Relaxed point defects in Co8Ni3 (C2/m)

Each is one defect in a periodic cell, named by the atoms that it adds and removes. Nearby atoms may have rearranged, and its site needn't be the most stable one. Unless it was free, the lattice is the bulk crystal's, which may come from another functional.

One interstitial H atom (Co40HNi15, net moment 82.8 μB), relaxed in r2SCAN with the lattice free:
56
Lattice="7.7814 0 -0.0184 10.1895 0 -8.6088 -11.6721 8.8094 0.0276" pbc="T T T"
Co 15.675 0 -7.821
Co 11.73 1.768 -7.829
Co 7.854 3.526 -7.824
Co 3.963 5.283 -7.815
Co 0.058 7.042 -7.801
Co 13.264 0 -7.023
Co 9.39 1.767 -7.048
Co 5.501 3.523 -7.037
Co 1.61 5.287 -7.028
Co 5.499 7.043 -7.039
Co 10.94 0 -6.264
Co 7.057 5.281 -6.256
Co 7.058 1.766 -6.241
Co 3.167 3.529 -6.247
Co 3.167 7.044 -6.232
Ni 8.61 0 -5.471
Ni 4.717 1.766 -5.466
Ni 8.612 3.526 -5.477
Ni 4.721 5.283 -5.467
Ni 0.827 7.043 -5.457
Co 6.276 0 -4.694
Co 10.165 1.765 -4.711
Co 6.275 3.526 -4.7
Co 2.385 5.284 -4.69
Co -1.507 7.045 -4.683
Co 11.7 0 -3.939
Co 7.812 1.765 -3.922
Co 3.92 3.526 -3.915
Co 0.029 5.284 -3.906
Co -3.86 7.045 -3.895
Ni 9.366 0 -3.162
Ni 5.478 1.766 -3.148
Ni 1.583 3.526 -3.138
Ni -2.307 5.283 -3.129
Ni 1.587 7.043 -3.139
Co 7.037 0 -2.37
Co 3.137 1.766 -2.374
Co 3.138 5.281 -2.358
Co -0.753 7.044 -2.364
Co -0.753 3.529 -2.349
Co 4.713 0 -1.61
Co 0.805 1.767 -1.566
Co 4.694 3.523 -1.577
Co 0.803 5.287 -1.568
Co -3.085 7.043 -1.557
Co 2.301 0 -0.812
Co 6.246 1.768 -0.804
Co 2.341 3.526 -0.791
Co -1.549 5.283 -0.782
Co -5.426 7.042 -0.776
Ni 0.003 0 -0.003
H 3.894 0 -0.012
Ni 3.894 1.78 -0.012
Ni 0.003 3.53 -0.003
Ni -3.888 5.28 0.006
Ni -7.779 7.029 0.015

One interstitial C atom (CCo48Ni18, net moment 98.6 μB), relaxed in r2SCAN with the lattice free:
67
Lattice="7.768 3.5593 -0.0385 -3.8741 8.8763 0.012 -10.1838 3.5366 8.6368" pbc="T T T"
Ni 0.006 3.545 -0.003
Ni 3.904 5.322 -0.013
Ni 0.019 7.084 0.011
Ni 3.895 8.862 -0.019
Ni 0.025 10.644 0.016
Co 1.551 1.788 0.747
Co -2.325 3.539 0.796
Co 5.447 3.546 0.759
Co 1.563 5.309 0.784
Co -2.331 7.064 0.752
Co 1.575 8.861 0.768
Co 3.108 7.082 1.548
Co -0.73 8.865 1.503
Co -0.783 1.77 1.567
Co 3.113 3.546 1.558
Co -0.778 5.308 1.564
Co -4.655 7.083 1.582
Co 0.76 3.552 2.341
Co 0.811 7.065 2.332
Co -3.2 8.864 2.318
Co 0.814 10.655 2.332
Co -3.114 1.763 2.366
Co -3.116 5.3 2.352
Ni -1.576 3.544 3.141
Ni -5.431 5.299 3.144
Ni 2.324 5.3 3.131
Ni -1.568 7.016 3.135
Ni -1.563 10.711 3.137
Ni -5.458 8.869 3.165
C -1.552 8.864 3.183
Co -3.904 3.528 3.936
Co -0.012 5.297 3.921
Co -3.944 7.079 3.946
Co -3.942 10.648 3.944
Co -7.773 8.867 3.966
Co 0.12 8.86 3.979
Co -2.392 5.3 4.695
Co -6.259 7.094 4.715
Co 1.509 7.067 4.678
Co -6.262 10.642 4.715
Co -2.372 12.42 4.705
Co -2.449 8.858 4.798
Ni -4.734 5.3 5.485
Ni -8.581 7.093 5.548
Ni -0.821 7.063 5.506
Ni -4.738 8.867 5.491
Ni -8.593 10.624 5.506
Ni -4.715 12.418 5.482
Co -7.061 5.301 6.329
Co -3.18 7.08 6.254
Co -7.051 8.863 6.298
Co -10.93 10.618 6.311
Co -3.167 10.639 6.256
Co -7.056 12.404 6.282
Co -5.508 14.176 7.047
Co -9.375 5.304 7.093
Co -5.496 7.08 7.063
Co -9.378 8.853 7.079
Co -5.493 10.639 7.059
Co -9.379 12.399 7.077
Co -3.954 8.863 7.823
Co -7.835 10.626 7.843
Co -7.841 14.173 7.845
Co -7.831 7.081 7.861
Co -11.723 8.857 7.864
Co -11.721 12.396 7.867
Ni -2.414 7.081 8.581

One interstitial B atom (BCo48Ni18, net moment 98.9 μB), relaxed in r2SCAN with the lattice free:
67
Lattice="7.7755 3.5616 -0.0415 -3.8758 8.8776 0.0138 -10.1954 3.5357 8.646" pbc="T T T"
Ni -0.002 3.563 -0.002
Ni 3.895 5.334 -0.018
Ni 0.014 7.097 0.002
Ni 3.888 8.879 -0.023
Ni 0.022 10.659 0.024
Co 1.562 1.783 0.781
Co -2.332 3.55 0.797
Co 5.451 3.566 0.754
Co 1.564 5.317 0.771
Co -2.331 7.096 0.779
Co 1.56 8.874 0.778
Co 3.106 7.096 1.54
Co -0.795 8.874 1.53
Co 3.107 10.658 1.536
Co -0.784 1.777 1.562
Co 3.112 3.558 1.554
Co -0.786 5.328 1.563
Co 0.77 3.556 2.328
Co -3.107 5.318 2.339
Co 0.778 7.09 2.335
Co -3.103 8.876 2.299
Co 0.795 10.665 2.343
Co -3.109 1.772 2.357
Ni -1.575 3.554 3.133
Ni -5.415 5.303 3.145
Ni 2.322 5.319 3.119
Ni -1.58 7.102 3.11
Ni -1.569 10.658 3.116
Ni -5.43 8.877 3.161
Co 0.082 8.878 3.755
Co -3.909 3.532 3.928
Co -0.023 5.316 3.891
Co -3.921 7.074 3.928
Co -7.774 8.879 3.945
Co -3.916 10.68 3.925
Co -2.58 8.877 4.603
Co -6.242 3.537 4.702
Co -2.396 5.306 4.671
Co -6.242 7.084 4.702
Co -6.268 10.651 4.708
Co -2.39 12.444 4.68
B -0.856 8.872 5.397
Ni -4.702 5.306 5.478
Ni -0.835 6.985 5.468
Ni -8.603 7.199 5.513
Ni -4.758 8.876 5.508
Ni -8.599 10.634 5.503
Ni -4.722 12.437 5.475
Co -6.947 5.312 6.339
Co -3.202 7.094 6.267
Co -7.058 8.883 6.301
Co -10.93 10.62 6.309
Co -3.2 10.661 6.269
Co -7.055 12.413 6.28
Co -5.51 7.097 7.064
Co -9.4 8.87 7.088
Co -5.507 10.656 7.06
Co -9.386 12.403 7.081
Co -5.519 14.185 7.054
Co -9.456 5.313 7.168
Co -3.981 8.878 7.841
Co -3.964 12.427 7.821
Co -7.851 14.192 7.847
Co -7.844 7.102 7.88
Co -7.845 10.636 7.851
Co -11.729 12.398 7.882
Ni -2.427 7.087 8.591

One interstitial He atom (Co48HeNi18, net moment 100.1 μB), relaxed in r2SCAN with the lattice free:
67
Lattice="7.7788 3.5595 -0.035 -3.8795 8.8771 0.0088 -10.1936 3.5358 8.6354" pbc="T T T"
Ni 0.036 7.033 0.001
Ni 3.722 12.286 0.012
Co 5.431 7.106 0.731
Co 5.386 3.541 0.759
Co 1.558 5.299 0.772
Co -2.344 7.082 0.773
Co 1.535 8.851 0.77
Co 1.599 1.939 0.963
Co -0.829 1.764 1.535
Co -0.812 5.312 1.546
Co 3.082 7.091 1.533
Co -0.809 8.856 1.544
Co 3.06 10.606 1.546
Co 3.119 3.576 1.567
Co -3.147 5.308 2.339
Co 0.751 7.08 2.344
Co -3.133 8.862 2.306
Co 0.753 10.63 2.331
Co -3.128 1.782 2.354
Co 0.731 3.572 2.368
Ni -1.598 3.55 3.114
Ni 2.306 5.325 3.125
Ni -1.591 7.084 3.114
Ni 2.292 8.848 3.115
Ni -5.461 8.859 3.125
Ni -1.559 10.647 3.163
Co -3.926 3.533 3.916
Co -0.048 5.33 3.896
Co -3.923 7.078 3.899
Co -7.775 8.875 3.927
Co -0.029 8.854 3.903
Co -3.927 10.646 3.873
Co -2.408 8.86 4.601
Co -2.4 5.317 4.672
Co -6.263 7.084 4.687
Co 1.497 7.082 4.678
Co -6.257 10.637 4.683
Co -2.361 12.422 4.666
Ni -4.725 12.429 5.43
Ni -4.733 5.299 5.458
Ni -8.573 7.121 5.462
Ni -0.847 7.084 5.45
Ni -4.707 8.865 5.453
Ni -8.587 10.619 5.476
Co -3.186 7.071 6.229
Co -3.193 10.695 6.197
Co -7.034 12.408 6.237
Co -3.149 14.142 6.203
Co -7.066 5.306 6.267
Co -7.037 8.861 6.259
Co -1.734 9.018 6.793
Co -5.503 7.08 7.038
Co -5.498 10.641 7.024
Co -9.327 12.381 7.045
Co -5.515 14.177 7.021
Co -9.37 8.839 7.057
Co -7.843 7.07 7.828
Co -3.981 8.863 7.807
Co -7.832 10.611 7.825
Co -11.519 12.237 7.753
Co -3.97 12.417 7.794
Co -7.883 14.148 7.8
He -9.021 4.44 8.179
Ni -10.204 7.075 8.614
Ni -6.305 8.86 8.605
Ni -6.316 12.408 8.594
Ni -10.203 14.168 8.616

One interstitial N atom (Co48NNi18, net moment 99.2 μB), relaxed in r2SCAN with the lattice free:
67
Lattice="7.7719 3.5549 -0.0366 -3.8782 8.8702 0.0108 -10.1883 3.5357 8.6398" pbc="T T T"
Ni 3.896 5.332 -0.019
Ni 0.011 7.087 0.004
Ni 3.883 8.868 -0.024
Ni 0.016 10.645 0.014
Co 1.555 1.778 0.768
Co -2.331 3.548 0.794
Co 5.447 3.558 0.755
Co 1.558 5.316 0.775
Co -2.338 7.088 0.778
Co 1.556 8.863 0.777
Co 3.097 7.089 1.542
Co -0.79 8.866 1.548
Co 3.097 10.645 1.537
Co -0.787 1.776 1.561
Co 3.114 3.557 1.552
Co -0.788 5.317 1.558
Co 0.764 3.556 2.329
Co -3.119 5.308 2.342
Co 0.769 7.091 2.345
Co -3.108 8.868 2.314
Co 0.781 10.646 2.345
Co -3.111 1.772 2.356
Ni -1.573 3.548 3.131
Ni -5.434 5.306 3.145
Ni 2.319 5.312 3.118
Ni -1.586 7.071 3.087
Ni -1.58 10.67 3.088
Ni -5.437 8.872 3.152
Co 0.051 8.87 3.804
Co -3.903 3.531 3.923
Co -0.024 5.311 3.898
Co -3.906 7.08 3.922
Co -7.779 8.87 3.942
Co -3.908 10.66 3.919
Co -2.514 8.871 4.622
Co -6.22 3.519 4.695
Co -2.391 5.305 4.676
Co -6.219 7.097 4.692
Co -6.264 10.642 4.703
Co -2.384 12.428 4.682
N -0.841 8.865 5.42
Ni -4.709 5.302 5.476
Ni -0.835 7.015 5.467
Ni -8.599 7.161 5.503
Ni -4.733 8.872 5.493
Ni -8.592 10.625 5.498
Ni -4.724 12.425 5.469
Co -6.966 5.307 6.32
Co -3.216 7.069 6.272
Co -7.051 8.871 6.285
Co -3.213 10.669 6.271
Co -7.055 12.403 6.273
Co -3.16 14.172 6.26
Co -5.513 14.177 7.044
Co -9.437 5.309 7.137
Co -5.513 7.087 7.058
Co -9.39 8.863 7.075
Co -5.508 10.646 7.054
Co -9.387 12.398 7.072
Co -3.968 8.868 7.833
Co -7.845 10.63 7.845
Co -3.963 12.417 7.822
Co -7.849 14.178 7.844
Co -7.837 7.112 7.893
Co -11.722 12.376 7.898
Ni -10.189 7.088 8.63
Ni -2.423 7.085 8.59
